Relaxed surfaces of Ca2Si (Pnma)

Miller indices refer to the conventional cell with roughly a = 7.7 Å, b = 4.8 Å, c = 9.0 Å. A slab's termination, or an adsorbate's site, needn't be the most stable one. Unless it was free, the lattice is the bulk crystal's, which may come from another functional.

A (001) slab (16 Ca and 8 Si atoms), relaxed in r2SCAN:
24
Lattice="4.8144 0 0 0 7.6211 0 0 0 31.7278" pbc="T T F"
Ca 3.611 0.27 7.715
Ca 1.204 4.809 8.347
Si 1.204 1.842 8.362
Ca 3.611 2.709 9.865
Si 3.611 5.719 9.947
Ca 1.204 0.076 10.713
Ca 1.204 3.879 12.057
Si 3.611 1.867 12.733
Ca 3.611 6.423 12.908
Ca 1.204 1.139 14.315
Si 1.204 5.719 14.521
Ca 3.611 3.652 15.224
Ca 3.611 7.463 16.504
Si 1.204 1.909 17.207
Ca 1.204 4.949 17.413
Ca 3.611 2.612 18.82
Si 3.611 5.677 18.994
Ca 1.204 0.069 19.671
Ca 1.204 3.886 21.015
Si 3.611 1.908 21.78
Ca 3.611 6.52 21.863
Ca 1.204 0.999 23.381
Si 1.204 5.652 23.366
Ca 3.611 4.08 24.013

A (100) slab (16 Ca and 8 Si atoms), relaxed in r2SCAN:
24
Lattice="4.8144 0 0 0 9.0068 0 0 0 29.968" pbc="T T F"
Ca 1.204 7.373 7.884
Ca 1.204 3.737 8.317
Si 3.611 5.653 8.964
Si 1.204 1.042 9.465
Ca 3.611 8.561 10.066
Ca 3.611 3.021 10.902
Ca 1.204 6.215 11.344
Ca 1.204 0.779 12.425
Si 1.204 3.692 13.048
Si 3.611 8.068 13.109
Ca 3.611 5.19 13.852
Ca 3.611 1.605 14.875
Ca 1.204 7.402 15.093
Ca 1.204 3.817 16.116
Si 1.204 0.939 16.859
Si 3.611 5.315 16.92
Ca 3.611 8.228 17.543
Ca 3.611 2.792 18.624
Ca 1.204 5.986 19.066
Ca 1.204 0.446 19.902
Si 3.611 7.965 20.503
Si 1.204 3.353 21.004
Ca 3.611 5.27 21.651
Ca 3.611 1.634 22.084

A (011) slab (24 Ca and 12 Si atoms), relaxed in r2SCAN:
36
Lattice="7.6211 0 0 0 10.2128 0 0 0 27.1421" pbc="T T F"
Ca 7.018 1.303 7.925
Ca 4.413 6.409 7.925
Ca 2.467 3.537 8.57
Ca 1.344 8.643 8.57
Si 5.499 3.716 8.855
Si 5.933 8.822 8.855
Si 1.662 1.038 9.93
Si 2.148 6.144 9.93
Ca 4.61 1.076 9.981
Ca 6.821 6.182 9.981
Ca 7.559 3.068 11.261
Ca 3.872 8.175 11.261
Ca 4.007 4.306 11.682
Ca 7.424 9.412 11.682
Ca 2.562 1.191 12.803
Ca 1.249 6.297 12.803
Si 5.57 1.375 12.936
Si 5.862 6.481 12.936
Si 1.759 3.731 14.206
Si 2.052 8.838 14.206
Ca 6.372 3.916 14.339
Ca 5.059 9.022 14.339
Ca 0.197 0.801 15.46
Ca 3.614 5.907 15.46
Ca 3.749 2.038 15.882
Ca 0.062 7.144 15.882
Ca 0.8 4.03 17.161
Si 5.473 4.069 17.213
Ca 3.011 9.137 17.161
Si 5.959 9.175 17.213
Si 1.688 1.391 18.287
Si 2.123 6.497 18.287
Ca 6.277 1.569 18.572
Ca 5.154 6.676 18.572
Ca 3.208 3.804 19.217
Ca 0.603 8.91 19.217

A (102) slab (24 Ca and 12 Si atoms), relaxed in r2SCAN:
36
Lattice="4.8144 0 0 0 17.7045 0 0 0 26.6225" pbc="T T F"
Ca 1.204 15.752 7.642
Ca 3.611 0.91 8.242
Ca 3.611 8.446 8.25
Ca 3.611 4.797 8.815
Si 1.204 6.793 9.197
Si 3.611 15.75 9.219
Si 1.204 2.217 9.479
Si 3.611 10.96 9.835
Ca 1.204 12.832 9.972
Ca 1.204 9.492 10.595
Ca 1.204 17.064 10.971
Ca 3.611 2.032 11.381
Ca 1.204 4.747 11.353
Ca 3.611 7.333 11.846
Ca 3.611 14.65 12.09
Ca 3.611 11.142 12.717
Si 3.611 4.476 13.083
Si 1.204 13.338 13.274
Si 3.611 17.489 13.348
Si 1.204 8.646 13.539
Ca 1.204 1.98 13.906
Ca 1.204 16.177 14.533
Ca 1.204 5.789 14.776
Ca 1.204 11.091 15.242
Ca 3.611 8.376 15.27
Ca 3.611 13.763 15.652
Ca 3.611 3.63 16.028
Ca 3.611 0.29 16.651
Si 1.204 2.162 16.787
Si 3.611 10.906 17.143
Si 3.611 6.329 17.426
Si 1.204 15.077 17.404
Ca 1.204 8.326 17.808
Ca 1.204 4.677 18.373
Ca 1.204 12.212 18.381
Ca 3.611 15.075 18.98

A (210) slab (32 Ca and 16 Si atoms), relaxed in r2SCAN:
48
Lattice="9.0068 0 0 0 12.2799 0 0 0 25.5188" pbc="T T F"
Si 3.493 2.571 7.718
Si 1.01 8.711 7.718
Ca 1.595 5.755 7.772
Ca 2.908 11.895 7.772
Ca 0.653 2.352 7.984
Ca 5.32 4.777 7.979
Ca 3.85 8.492 7.984
Ca 8.19 10.916 7.979
Ca 5.982 1.545 9.063
Si 8.089 4.582 9.114
Ca 7.529 7.685 9.063
Si 5.421 10.722 9.114
Si 0.736 0.214 10.097
Si 3.767 6.354 10.097
Ca 3.011 3.363 10.575
Ca 1.493 9.503 10.575
Ca 0.831 6.046 11.126
Ca 3.672 12.186 11.126
Ca 8.46 2.591 11.395
Ca 5.051 8.731 11.395
Ca 6.18 5.223 11.559
Ca 7.33 11.363 11.559
Si 5.564 2.07 12.104
Si 7.946 8.21 12.104
Si 1.061 4.07 13.414
Si 3.443 10.21 13.414
Ca 1.676 0.916 13.959
Ca 2.827 7.056 13.959
Ca 3.956 3.549 14.123
Ca 0.547 9.689 14.123
Ca 5.335 0.094 14.392
Ca 8.176 6.234 14.392
Ca 7.514 2.777 14.943
Ca 5.996 8.917 14.943
Si 5.24 5.926 15.422
Si 8.27 12.066 15.422
Si 3.585 1.558 16.405
Si 0.918 7.698 16.405
Ca 1.478 4.595 16.456
Ca 3.025 10.734 16.456
Ca 0.817 1.363 17.54
Ca 5.157 3.788 17.535
Ca 3.687 7.503 17.54
Ca 8.354 9.928 17.535
Ca 6.099 0.385 17.747
Ca 7.412 6.525 17.747
Si 7.997 3.569 17.801
Si 5.514 9.709 17.801
